Relaxed structures from a DFT study of the reaction Hf-N-H* + Si2Cl6 → Hf-N-Si(SiCl3)Cl2* + HCl (next cycle's ligand exchange; following N-H* + HfCl4 → N-HfCl3* + HCl and then N-HfCl3* + NH3 → N-HfCl2(NH2)* + HCl and then N-HfCl2(NH2)* + NH3 → N-HfCl(NH2)2* + HCl and then N-HfCl(NH2)2* + NH3 → N-Hf(NH2)3* + HCl; the grafted Hf is bonded to one N and two NH2 of the surface; SiCl3 = trichlorosilyl) on β-Si3N4(0001) with 6.0 NH2 and 6.0 NH per nm²

They can include metastable forms and reference structures, such as a clean host or a free molecule. Learned potentials proposed many of the starting structures, and made any amorphous part.

A slab (Cl5H49HfN72Si47), relaxed in r2SCAN+rVV10 with the first 60 atoms held:
174
Lattice="13.1581 0 0 -6.5791 11.3953 0 0 0 27.5" pbc="T T F"
H 10.907 0.976 6
H 6.859 1.361 6
H 1.971 1.461 6
H 4.328 4.775 6
H 0.28 5.159 6
H 8.55 5.26 6
H -2.251 8.573 6
H 6.859 8.958 6
H 1.971 9.058 6
H 4.546 1.866 6.36
H -0.657 2.727 6.36
H 9.268 3.005 6.359
H -2.033 5.664 6.36
H 5.922 6.525 6.36
H 2.69 6.803 6.359
H 4.546 9.463 6.36
H -0.657 10.323 6.36
H -3.89 10.602 6.359
N 8.772 0 7.197
Si 10.487 0.212 7.197
Si 7.731 1.378 7.197
Si 1.52 2.207 7.197
N -0.203 2.392 7.197
N 4.609 2.426 7.197
N 8.752 2.779 7.197
N 2.193 3.798 7.197
Si 3.908 4.011 7.197
Si 1.152 5.177 7.197
Si 8.099 6.006 7.197
N -1.97 6.225 7.197
N 6.376 6.19 7.197
N 2.173 6.577 7.197
N -4.386 7.597 7.197
Si -2.672 7.809 7.197
Si 7.731 8.975 7.197
Si 1.52 9.804 7.197
N -0.203 9.989 7.197
N 4.609 10.023 7.197
N -4.406 10.375 7.197
N 4.386 0 8.649
N 10.985 1.02 8.649
N 1.97 1.372 8.649
N 6.782 1.406 8.649
Si 5.059 1.591 8.649
Si -1.152 2.42 8.649
Si 9.251 3.586 8.649
N -2.193 3.798 8.649
N 4.406 4.818 8.649
N 0.203 5.205 8.649
N 8.549 5.171 8.649
Si -1.52 5.39 8.649
Si 5.427 6.218 8.649
Si 2.672 7.384 8.649
N 4.386 7.597 8.649
N -2.173 8.617 8.649
N 1.97 8.969 8.649
N 6.782 9.003 8.649
Si 5.059 9.188 8.649
Si -1.152 10.017 8.649
Si -3.908 11.183 8.649
N 8.777 0.006 10.113
Si 10.498 0.205 10.1
Si 7.74 1.389 10.096
Si 1.509 2.212 10.107
N -0.217 2.407 10.098
N 4.615 2.413 10.096
N 8.758 2.796 10.104
N 2.191 3.801 10.125
Si 3.911 4 10.104
Si 1.154 5.189 10.108
Si 8.082 6.003 10.101
N -1.958 6.218 10.104
N 6.359 6.178 10.097
N 2.184 6.584 10.096
N 8.773 7.59 10.114
Si -2.671 7.802 10.092
Si 7.734 8.975 10.095
Si 1.512 9.811 10.083
N -0.214 9.993 10.095
N 4.616 10.011 10.095
N -4.406 10.383 10.097
N 11.007 1.019 11.544
Si 5.064 1.574 11.549
N -2.203 8.637 11.535
N 2.005 8.98 11.516
N 6.78 8.951 11.531
Si 5.073 9.162 11.542
N 1.962 1.39 11.57
N 6.787 1.396 11.552
Si -1.159 2.434 11.564
Si 9.238 3.606 11.572
N 4.417 4.781 11.564
N 0.218 5.237 11.572
N 8.529 5.178 11.559
Si -1.499 5.415 11.582
Si 5.417 6.188 11.562
Si 2.674 7.394 11.554
N 4.388 7.578 11.649
Si -1.148 10.019 11.574
Si -3.924 11.195 11.557
N -2.204 11.393 11.628
N -2.2 3.823 11.678
Si 1.52 9.835 12.925
N -0.163 9.987 12.945
N 4.608 10.056 12.923
N -4.485 10.356 12.942
Si 10.512 0.227 13
Si 7.745 1.324 12.983
Si 1.526 2.236 13.025
N 4.583 2.43 12.954
N -0.166 2.46 12.955
N 8.717 2.731 12.961
Si 3.91 4.01 13.038
Si 1.156 5.185 13.04
Si 8.107 6.01 13.018
N 6.413 6.188 12.951
N -1.995 6.314 12.977
N 2.162 6.571 12.963
Si -2.716 7.858 12.972
Si 7.688 8.962 13.006
N 2.204 3.817 13.146
N 8.75 7.606 13.131
N 2.235 11.391 13.071
H 9.487 2.659 13.63
H -0.483 3.179 13.608
H -2.438 5.681 13.646
H 4.321 1.79 13.699
H 2.9 6.552 13.666
H 6.035 6.812 13.66
H 4.481 9.451 13.726
H -4.732 11.044 13.672
H -3.052 9.677 14.154
N 10.896 1.127 14.416
N 1.846 1.296 14.446
N 0.164 5.091 14.447
N 8.713 5.217 14.425
N -2.361 8.932 14.354
N 6.74 8.911 14.445
N 6.848 1.116 14.504
H 11.861 1.404 14.53
N 4.348 4.862 14.453
N 1.757 9.21 14.531
H 6.081 1.775 14.605
H 8.431 4.262 14.587
H -0.494 5.847 14.569
H 5.313 5.049 14.669
H 1.63 8.214 14.677
H 6.221 9.727 14.733
H 2.789 1.084 14.774
H 2.581 9.517 15.033
Hf -0.544 10.149 15.03
H 1.283 1.574 15.24
H -2.679 8.487 15.213
H 7.197 8.496 15.245
H 10.529 0.744 15.278
H 7.497 1.306 15.265
H 3.796 4.698 15.282
H 0.665 4.943 15.316
H 8.693 5.756 15.279
N 4.462 0.04 15.638
H -2.904 11.008 16.121
H 4.696 0.858 16.193
H -0.826 7.535 16.213
N -0.512 8.49 16.311
Cl 3.795 7.256 16.412
N 0.594 10.602 16.974
H 1.532 10.992 16.968
Cl 3.925 10.371 17.241
Si 0.557 8.796 17.596
H 0.052 11.182 17.609
Si 2.904 8.556 17.764
Cl 0.78 6.508 18.057
Cl -0.17 9.249 19.499
Cl 3.618 8.117 19.62

A slab (Cl5H49HfN72Si47), relaxed in r2SCAN+rVV10 with the first 60 atoms held:
174
Lattice="13.1581 0 0 -6.5791 11.3953 0 0 0 27.5" pbc="T T F"
H 10.907 0.976 6
H 6.859 1.361 6
H 1.971 1.461 6
H 4.328 4.775 6
H 0.28 5.159 6
H 8.55 5.26 6
H -2.251 8.573 6
H 6.859 8.958 6
H 1.971 9.058 6
H 4.546 1.866 6.36
H -0.657 2.727 6.36
H 9.268 3.005 6.359
H -2.033 5.664 6.36
H 5.922 6.525 6.36
H 2.69 6.803 6.359
H 4.546 9.463 6.36
H -0.657 10.323 6.36
H -3.89 10.602 6.359
N 8.772 0 7.197
Si 10.487 0.212 7.197
Si 7.731 1.378 7.197
Si 1.52 2.207 7.197
N -0.203 2.392 7.197
N 4.609 2.426 7.197
N 8.752 2.779 7.197
N 2.193 3.798 7.197
Si 3.908 4.011 7.197
Si 1.152 5.177 7.197
Si 8.099 6.006 7.197
N -1.97 6.225 7.197
N 6.376 6.19 7.197
N 2.173 6.577 7.197
N -4.386 7.597 7.197
Si -2.672 7.809 7.197
Si 7.731 8.975 7.197
Si 1.52 9.804 7.197
N -0.203 9.989 7.197
N 4.609 10.023 7.197
N -4.406 10.375 7.197
N 4.386 0 8.649
N 10.985 1.02 8.649
N 1.97 1.372 8.649
N 6.782 1.406 8.649
Si 5.059 1.591 8.649
Si -1.152 2.42 8.649
Si 9.251 3.586 8.649
N -2.193 3.798 8.649
N 4.406 4.818 8.649
N 0.203 5.205 8.649
N 8.549 5.171 8.649
Si -1.52 5.39 8.649
Si 5.427 6.218 8.649
Si 2.672 7.384 8.649
N 4.386 7.597 8.649
N -2.173 8.617 8.649
N 1.97 8.969 8.649
N 6.782 9.003 8.649
Si 5.059 9.188 8.649
Si -1.152 10.017 8.649
Si -3.908 11.183 8.649
N 8.777 0.007 10.113
Si 10.498 0.205 10.1
Si 7.74 1.389 10.096
Si 1.509 2.212 10.107
N -0.217 2.407 10.098
N 4.616 2.414 10.097
N 8.758 2.796 10.104
N 2.191 3.801 10.125
Si 3.911 4 10.105
Si 1.154 5.189 10.108
Si 8.082 6.004 10.101
N -1.958 6.218 10.104
N 6.359 6.177 10.097
N 2.184 6.584 10.096
N 8.773 7.591 10.115
Si -2.671 7.802 10.091
Si 7.734 8.975 10.095
Si 1.512 9.811 10.083
N -0.214 9.993 10.095
N 4.616 10.011 10.095
N -4.406 10.383 10.097
N 11.007 1.019 11.544
Si 5.064 1.575 11.55
N -2.203 8.637 11.535
N 2.005 8.98 11.515
N 6.779 8.951 11.53
Si 5.073 9.162 11.542
N 1.962 1.39 11.57
N 6.787 1.396 11.552
Si -1.159 2.434 11.564
Si 9.237 3.606 11.572
N 4.416 4.781 11.565
N 0.218 5.237 11.572
N 8.529 5.179 11.559
Si -1.5 5.414 11.582
Si 5.417 6.188 11.562
Si 2.674 7.394 11.554
N 4.388 7.578 11.65
Si -1.148 10.019 11.574
Si -3.923 11.195 11.557
N -2.204 11.394 11.628
N -2.201 3.823 11.678
Si 1.521 9.836 12.924
N -0.162 9.987 12.946
N 4.608 10.056 12.924
N -4.484 10.356 12.942
Si 10.512 0.227 13
Si 7.745 1.324 12.983
Si 1.526 2.237 13.025
N 4.585 2.431 12.955
N -0.166 2.46 12.955
N 8.716 2.732 12.961
Si 3.91 4.01 13.038
Si 1.156 5.185 13.04
Si 8.107 6.01 13.018
N 6.413 6.188 12.951
N -1.995 6.314 12.977
N 2.161 6.572 12.963
Si -2.716 7.858 12.972
Si 7.688 8.963 13.006
N 2.204 3.818 13.146
N 8.749 7.607 13.131
N 2.236 11.392 13.07
H 9.486 2.661 13.631
H -0.483 3.179 13.609
H -2.439 5.681 13.646
H 4.323 1.791 13.7
H 2.9 6.552 13.665
H 6.035 6.813 13.66
H 4.482 9.45 13.726
H -4.732 11.045 13.672
H -3.053 9.676 14.155
N 10.896 1.127 14.416
N 1.846 1.297 14.446
N 0.163 5.09 14.446
N 8.713 5.218 14.426
N -2.361 8.932 14.355
N 6.74 8.911 14.445
N 6.85 1.112 14.506
H 11.861 1.405 14.529
N 4.345 4.864 14.454
N 1.761 9.21 14.529
H 6.084 1.772 14.611
H 8.429 4.264 14.59
H -0.499 5.843 14.564
H 5.31 5.055 14.671
H 1.637 8.214 14.675
H 6.221 9.727 14.733
H 2.789 1.086 14.774
H 2.585 9.52 15.029
Hf -0.543 10.145 15.031
H 1.284 1.577 15.24
H -2.678 8.486 15.213
H 7.196 8.494 15.244
H 10.531 0.742 15.278
H 7.502 1.302 15.266
H 3.789 4.708 15.281
H 0.664 4.949 15.317
H 8.69 5.758 15.28
N 4.463 0.035 15.64
H -2.907 11.003 16.115
H 4.695 0.851 16.2
H -0.814 7.523 16.194
N -0.506 8.479 16.302
Cl 3.841 7.292 16.391
N 0.59 10.59 16.98
H 1.521 10.995 16.984
Cl 3.92 10.398 17.257
Si 0.572 8.776 17.581
H 0.035 11.155 17.618
Si 2.923 8.565 17.751
Cl 0.824 6.482 18.005
Cl -0.149 9.191 19.495
Cl 3.632 8.111 19.605

A slab (Cl5H49HfN72Si47), relaxed in r2SCAN+rVV10 with the first 60 atoms held:
174
Lattice="13.1581 0 0 -6.5791 11.3953 0 0 0 27.5" pbc="T T F"
H 10.907 0.976 6
H 6.859 1.361 6
H 1.971 1.461 6
H 4.328 4.775 6
H 0.28 5.159 6
H 8.55 5.26 6
H -2.251 8.573 6
H 6.859 8.958 6
H 1.971 9.058 6
H 4.546 1.866 6.36
H -0.657 2.727 6.36
H 9.268 3.005 6.359
H -2.033 5.664 6.36
H 5.922 6.525 6.36
H 2.69 6.803 6.359
H 4.546 9.463 6.36
H -0.657 10.323 6.36
H -3.89 10.602 6.359
N 8.772 0 7.197
Si 10.487 0.212 7.197
Si 7.731 1.378 7.197
Si 1.52 2.207 7.197
N -0.203 2.392 7.197
N 4.609 2.426 7.197
N 8.752 2.779 7.197
N 2.193 3.798 7.197
Si 3.908 4.011 7.197
Si 1.152 5.177 7.197
Si 8.099 6.006 7.197
N -1.97 6.225 7.197
N 6.376 6.19 7.197
N 2.173 6.577 7.197
N -4.386 7.597 7.197
Si -2.672 7.809 7.197
Si 7.731 8.975 7.197
Si 1.52 9.804 7.197
N -0.203 9.989 7.197
N 4.609 10.023 7.197
N -4.406 10.375 7.197
N 4.386 0 8.649
N 10.985 1.02 8.649
N 1.97 1.372 8.649
N 6.782 1.406 8.649
Si 5.059 1.591 8.649
Si -1.152 2.42 8.649
Si 9.251 3.586 8.649
N -2.193 3.798 8.649
N 4.406 4.818 8.649
N 0.203 5.205 8.649
N 8.549 5.171 8.649
Si -1.52 5.39 8.649
Si 5.427 6.218 8.649
Si 2.672 7.384 8.649
N 4.386 7.597 8.649
N -2.173 8.617 8.649
N 1.97 8.969 8.649
N 6.782 9.003 8.649
Si 5.059 9.188 8.649
Si -1.152 10.017 8.649
Si -3.908 11.183 8.649
N 8.77 -0.001 10.116
Si 10.487 0.203 10.098
Si 7.737 1.388 10.102
Si 1.506 2.208 10.101
N -0.22 2.392 10.096
N 4.617 2.411 10.098
N 8.761 2.79 10.091
N 2.189 3.799 10.123
Si 3.91 3.995 10.099
Si 1.158 5.188 10.101
Si 8.084 6.007 10.099
N -1.957 6.219 10.101
N 6.359 6.186 10.095
N 2.182 6.587 10.093
N -4.385 7.595 10.118
Si -2.666 7.805 10.098
Si 7.737 8.981 10.097
Si 1.499 9.806 10.088
N -0.226 9.983 10.122
N 4.616 10.013 10.092
N -4.398 10.384 10.099
Si 9.251 3.603 11.548
N 8.529 5.172 11.55
Si 2.672 7.397 11.549
N 1.992 8.98 11.525
N 6.785 8.983 11.541
Si 5.072 9.179 11.543
N 10.979 1.008 11.551
N 1.965 1.384 11.552
N 6.797 1.405 11.557
Si 5.079 1.579 11.559
Si -1.169 2.41 11.555
N -2.189 3.809 11.65
N 4.398 4.801 11.551
N 0.219 5.227 11.56
Si -1.499 5.396 11.566
Si 5.411 6.197 11.553
N -2.201 8.617 11.559
Si -1.141 9.998 11.635
Si -3.904 11.201 11.553
N 4.388 7.592 11.653
N -2.188 11.391 11.66
N -0.167 2.405 12.937
N 4.584 2.464 12.934
N 8.755 2.734 12.923
N 6.399 6.181 12.945
N 2.182 6.532 12.95
Si 1.503 9.834 12.941
N 4.579 10.068 12.921
N -4.459 10.339 12.926
Si 10.462 0.235 13.014
Si 7.716 1.38 13.029
Si 1.529 2.215 13.009
Si 3.901 4.021 13.018
Si 1.149 5.159 13.021
Si 8.092 5.985 13.013
N -2.009 6.269 12.96
Si -2.735 7.808 12.973
Si 7.697 8.959 13.01
N -0.183 9.91 13.043
N 8.758 0.002 13.136
N 8.726 7.582 13.133
N 2.198 3.798 13.156
H 9.494 2.708 13.623
H -0.507 3.069 13.632
H -2.408 5.627 13.645
H 2.974 6.414 13.587
H 6.044 6.831 13.643
H 4.321 1.833 13.684
H 4.418 9.446 13.703
H -4.179 10.811 13.778
H 1.824 7.966 14.323
N 10.866 1.097 14.445
N 4.308 4.923 14.436
N 0.162 5.071 14.435
N 8.671 5.187 14.432
N 6.73 8.919 14.446
H -2.844 9.558 14.436
N 2.023 1.391 14.451
N 6.793 1.417 14.475
N -2.318 8.685 14.451
N 1.808 8.979 14.452
H 8.382 4.23 14.58
H 5.286 5.091 14.621
H -0.39 5.893 14.638
H 11.818 1.342 14.662
H 6.336 2.286 14.712
H 6.211 9.758 14.664
H 1.398 0.686 14.819
H 2.581 9.267 15.035
H 2.22 2.039 15.203
H -2.711 8.18 15.242
Hf -0.325 9.61 15.221
H 10.304 0.921 15.265
H 7.243 0.983 15.281
H 3.83 4.618 15.275
H 0.692 4.813 15.258
H 8.582 5.725 15.283
H 7.249 8.625 15.264
H 5.028 0.516 15.441
N -1.783 11.05 15.937
H -1.098 7.105 16.291
N -0.498 7.915 16.362
N 0.959 10.632 16.534
H 1.93 10.422 16.733
H 0.073 7.806 17.191
Cl -4.681 10.65 17.151
H 0.598 11.14 17.333
Si -2.683 11.248 17.31
Cl 2.34 3.253 17.364
Cl 5.623 2.978 17.494
Si 3.876 2.073 18.101
Cl -1.981 10.157 18.906
Cl 3.763 2.196 20.13
